Relaxed structures from a DFT study of SiHCH3 adsorbed on Si-terminated NiSi2(111)

They can include metastable forms and reference structures, such as a clean host or a free molecule. Learned potentials proposed many of the starting structures, and made any amorphous part.

A slab (CH4Ni36Si73), relaxed in rev-vdW-DF2 with the first 54 atoms held:
114
Lattice="11.5344 0 0 -5.7672 9.9891 0 0 0 27.5" pbc="T T F"
Si 0 2.22 6
Si 3.845 2.22 6
Si 7.69 2.22 6
Si -1.922 5.55 6
Si 1.922 5.55 6
Si 5.767 5.55 6
Si -3.845 8.879 6
Si 0 8.879 6
Si 3.845 8.879 6
Ni 1.922 1.11 6.785
Ni 5.767 1.11 6.785
Ni 9.612 1.11 6.785
Ni 0 4.44 6.785
Ni 3.845 4.44 6.785
Ni 7.69 4.44 6.785
Ni -1.922 7.769 6.785
Ni 1.922 7.769 6.785
Ni 5.767 7.769 6.785
Si 0 0 7.57
Si 3.845 0 7.57
Si 7.69 0 7.57
Si -1.922 3.33 7.57
Si 1.922 3.33 7.57
Si 5.767 3.33 7.57
Si -3.845 6.659 7.57
Si 0 6.659 7.57
Si 3.845 6.659 7.57
Si 1.922 1.11 9.139
Si 5.767 1.11 9.139
Si 9.612 1.11 9.139
Si 0 4.44 9.139
Si 3.845 4.44 9.139
Si 7.69 4.44 9.139
Si -1.922 7.769 9.139
Si 1.922 7.769 9.139
Si 5.767 7.769 9.139
Ni 0 0 9.924
Ni 3.845 0 9.924
Ni 7.69 0 9.924
Ni -1.922 3.33 9.924
Ni 1.922 3.33 9.924
Ni 5.767 3.33 9.924
Ni -3.845 6.659 9.924
Ni 0 6.659 9.924
Ni 3.845 6.659 9.924
Si 0 2.22 10.709
Si 3.845 2.22 10.709
Si 7.69 2.22 10.709
Si -1.922 5.55 10.709
Si 1.922 5.55 10.709
Si 5.767 5.55 10.709
Si -3.845 8.879 10.709
Si 0 8.879 10.709
Si 3.845 8.879 10.709
Si -1.893 3.313 12.276
Si 1.955 3.311 12.273
Si 5.801 3.309 12.273
Si -3.81 6.641 12.273
Si 0.029 6.644 12.275
Si 3.879 6.64 12.272
Si -5.735 9.97 12.273
Si -1.887 9.968 12.267
Si 1.95 9.971 12.275
Ni 0.033 2.2 13.058
Ni 3.881 2.192 13.053
Ni 7.72 2.199 13.076
Ni -1.89 5.534 13.076
Ni 1.957 5.534 13.057
Ni 5.804 5.528 13.061
Ni -3.804 8.861 13.053
Ni 0.033 8.86 13.076
Ni 3.875 8.857 13.057
Si 9.651 1.082 13.847
Si 0.044 4.419 13.847
Si 3.881 4.414 13.835
Si 7.727 4.418 13.849
Si 5.808 7.751 13.836
Si 1.961 1.087 13.852
Si 5.802 1.087 13.868
Si 1.96 7.747 13.86
Si -1.886 7.751 13.868
Si 0.055 2.188 15.432
Si 3.88 2.164 15.429
Si 1.998 5.515 15.438
Si 5.826 5.516 15.434
Si 3.913 8.83 15.438
Si -3.779 8.877 15.429
Si 7.726 2.184 15.461
Si -1.873 5.536 15.462
Si 0.056 8.847 15.459
Ni 9.665 1.064 16.148
Ni 0.066 4.416 16.148
Ni 3.915 4.384 16.124
Ni 5.851 7.736 16.125
Ni 1.959 1.089 16.166
Ni 5.814 1.071 16.181
Ni 7.755 4.401 16.165
Ni -1.866 7.748 16.181
Ni 1.99 7.73 16.164
Si -1.823 3.272 16.865
Si 1.996 3.31 16.879
Si 0.064 6.63 16.894
Si 3.924 6.613 16.915
Si -5.713 9.935 16.88
Si 1.979 9.948 16.893
Si -1.882 9.966 16.914
Si 5.81 3.267 16.972
Si -3.768 6.654 16.974
Si 7.112 4.777 18.415
H 5.857 5.491 18.84
H 8.238 3.088 19.866
C 8.135 4.183 19.879
H -2.392 4.621 19.857
H 7.64 4.481 20.814

A slab (CH4Ni36Si73), relaxed in rev-vdW-DF2 with the first 54 atoms held:
114
Lattice="11.5344 0 0 -5.7672 9.9891 0 0 0 27.5" pbc="T T F"
Si 0 2.22 6
Si 3.845 2.22 6
Si 7.69 2.22 6
Si -1.922 5.55 6
Si 1.922 5.55 6
Si 5.767 5.55 6
Si -3.845 8.879 6
Si 0 8.879 6
Si 3.845 8.879 6
Ni 1.922 1.11 6.785
Ni 5.767 1.11 6.785
Ni 9.612 1.11 6.785
Ni 0 4.44 6.785
Ni 3.845 4.44 6.785
Ni 7.69 4.44 6.785
Ni -1.922 7.769 6.785
Ni 1.922 7.769 6.785
Ni 5.767 7.769 6.785
Si 0 0 7.57
Si 3.845 0 7.57
Si 7.69 0 7.57
Si -1.922 3.33 7.57
Si 1.922 3.33 7.57
Si 5.767 3.33 7.57
Si -3.845 6.659 7.57
Si 0 6.659 7.57
Si 3.845 6.659 7.57
Si 1.922 1.11 9.139
Si 5.767 1.11 9.139
Si 9.612 1.11 9.139
Si 0 4.44 9.139
Si 3.845 4.44 9.139
Si 7.69 4.44 9.139
Si -1.922 7.769 9.139
Si 1.922 7.769 9.139
Si 5.767 7.769 9.139
Ni 0 0 9.924
Ni 3.845 0 9.924
Ni 7.69 0 9.924
Ni -1.922 3.33 9.924
Ni 1.922 3.33 9.924
Ni 5.767 3.33 9.924
Ni -3.845 6.659 9.924
Ni 0 6.659 9.924
Ni 3.845 6.659 9.924
Si 0 2.22 10.709
Si 3.845 2.22 10.709
Si 7.69 2.22 10.709
Si -1.922 5.55 10.709
Si 1.922 5.55 10.709
Si 5.767 5.55 10.709
Si -3.845 8.879 10.709
Si 0 8.879 10.709
Si 3.845 8.879 10.709
Si -1.894 3.311 12.273
Si 1.952 3.31 12.271
Si 5.803 3.313 12.275
Si -3.815 6.639 12.267
Si 0.032 6.64 12.272
Si 3.88 6.641 12.275
Si -5.736 9.967 12.272
Si -1.891 9.971 12.273
Si 1.957 9.971 12.276
Ni 0.031 2.197 13.061
Ni 3.879 2.205 13.055
Ni 7.726 2.202 13.076
Ni -1.894 5.532 13.054
Ni 1.96 5.526 13.055
Ni 5.804 5.53 13.075
Ni -3.812 8.852 13.053
Ni 0.035 8.859 13.058
Ni 3.884 8.858 13.075
Si 1.959 1.084 13.835
Si 5.796 1.088 13.85
Si 9.647 1.086 13.849
Si 0.034 4.42 13.836
Si 1.957 7.74 13.847
Si 3.879 4.417 13.859
Si 7.727 4.419 13.869
Si -1.887 7.745 13.852
Si 5.806 7.747 13.867
Si 0.053 2.185 15.434
Si 3.878 2.184 15.438
Si -1.88 5.544 15.43
Si 1.964 5.498 15.438
Si -3.772 8.82 15.431
Si 0.054 8.846 15.432
Si 7.75 2.2 15.464
Si 5.821 5.515 15.46
Si 3.915 8.84 15.461
Ni 1.962 1.052 16.123
Ni 0.027 4.404 16.125
Ni 1.978 7.72 16.148
Ni 5.81 1.085 16.152
Ni 9.658 1.069 16.163
Ni 3.889 4.399 16.163
Ni 7.744 4.415 16.182
Ni -1.849 7.746 16.165
Ni 5.83 7.729 16.18
Si 1.95 3.282 16.917
Si 5.811 3.3 16.893
Si -3.779 6.632 16.916
Si 0.052 6.602 16.881
Si 3.896 6.616 16.894
Si 1.929 9.928 16.869
Si -1.89 9.966 16.881
Si -1.888 3.32 16.974
Si -5.705 9.927 16.971
Si 10.298 1.442 18.418
H 0.011 2.164 18.849
H 8.257 1.289 19.842
C 9.265 0.852 19.876
H 3.396 9.747 19.87
H 9.751 1.159 20.813

A slab (CH4Ni36Si73), relaxed in rev-vdW-DF2 with the first 54 atoms held:
114
Lattice="11.5344 0 0 -5.7672 9.9891 0 0 0 27.5" pbc="T T F"
Si 0 2.22 6
Si 3.845 2.22 6
Si 7.69 2.22 6
Si -1.922 5.55 6
Si 1.922 5.55 6
Si 5.767 5.55 6
Si -3.845 8.879 6
Si 0 8.879 6
Si 3.845 8.879 6
Ni 1.922 1.11 6.785
Ni 5.767 1.11 6.785
Ni 9.612 1.11 6.785
Ni 0 4.44 6.785
Ni 3.845 4.44 6.785
Ni 7.69 4.44 6.785
Ni -1.922 7.769 6.785
Ni 1.922 7.769 6.785
Ni 5.767 7.769 6.785
Si 0 0 7.57
Si 3.845 0 7.57
Si 7.69 0 7.57
Si -1.922 3.33 7.57
Si 1.922 3.33 7.57
Si 5.767 3.33 7.57
Si -3.845 6.659 7.57
Si 0 6.659 7.57
Si 3.845 6.659 7.57
Si 1.922 1.11 9.139
Si 5.767 1.11 9.139
Si 9.612 1.11 9.139
Si 0 4.44 9.139
Si 3.845 4.44 9.139
Si 7.69 4.44 9.139
Si -1.922 7.769 9.139
Si 1.922 7.769 9.139
Si 5.767 7.769 9.139
Ni 0 0 9.924
Ni 3.845 0 9.924
Ni 7.69 0 9.924
Ni -1.922 3.33 9.924
Ni 1.922 3.33 9.924
Ni 5.767 3.33 9.924
Ni -3.845 6.659 9.924
Ni 0 6.659 9.924
Ni 3.845 6.659 9.924
Si 0 2.22 10.709
Si 3.845 2.22 10.709
Si 7.69 2.22 10.709
Si -1.922 5.55 10.709
Si 1.922 5.55 10.709
Si 5.767 5.55 10.709
Si -3.845 8.879 10.709
Si 0 8.879 10.709
Si 3.845 8.879 10.709
Si -1.894 3.31 12.268
Si 1.955 3.317 12.276
Si 5.793 3.314 12.272
Si -3.815 6.641 12.272
Si 0.037 6.638 12.276
Si 3.877 6.64 12.271
Si -5.737 9.97 12.273
Si -1.889 9.971 12.277
Si 1.954 9.964 12.272
Ni 0.028 2.204 13.055
Ni 3.874 2.206 13.072
Ni 7.721 2.198 13.053
Ni -1.889 5.523 13.055
Ni 1.963 5.533 13.08
Ni 5.798 5.531 13.058
Ni -3.81 8.86 13.058
Ni 0.038 8.852 13.072
Ni 3.878 8.854 13.059
Si 1.947 1.089 13.848
Si 5.797 1.085 13.811
Si 9.644 1.085 13.842
Si 7.723 4.415 13.844
Si -1.891 7.739 13.848
Si 0.035 4.419 13.853
Si 3.885 4.419 13.877
Si 5.803 7.746 13.857
Si 1.962 7.75 13.877
Si 0.034 2.184 15.433
Si 7.734 2.182 15.422
Si -1.882 5.502 15.433
Si 5.815 5.544 15.44
Si -3.786 8.849 15.434
Si 3.918 8.827 15.441
Si 3.897 2.204 15.464
Si 1.985 5.522 15.466
Si 0.07 8.834 15.465
Ni 5.803 1.066 16.092
Ni 9.644 1.061 16.14
Ni 7.719 4.395 16.141
Ni -1.867 7.71 16.149
Ni 1.955 1.091 16.15
Ni 0.051 4.405 16.155
Ni 3.91 4.418 16.194
Ni 1.992 7.74 16.195
Ni 5.845 7.75 16.169
Si -1.877 3.294 16.868
Si 1.972 3.302 16.896
Si -3.792 6.6 16.887
Si 0.054 6.622 16.898
Si 3.915 6.637 16.922
Si -1.921 9.927 16.873
Si -5.738 9.969 16.884
Si 5.808 3.278 16.977
Si 1.951 9.958 16.979
Si 6.407 1.421 18.477
H 8.508 2.624 19.207
H 5.301 0.792 19.267
C 7.654 2.147 19.706
H 8.029 1.336 20.349
H 7.143 2.897 20.326
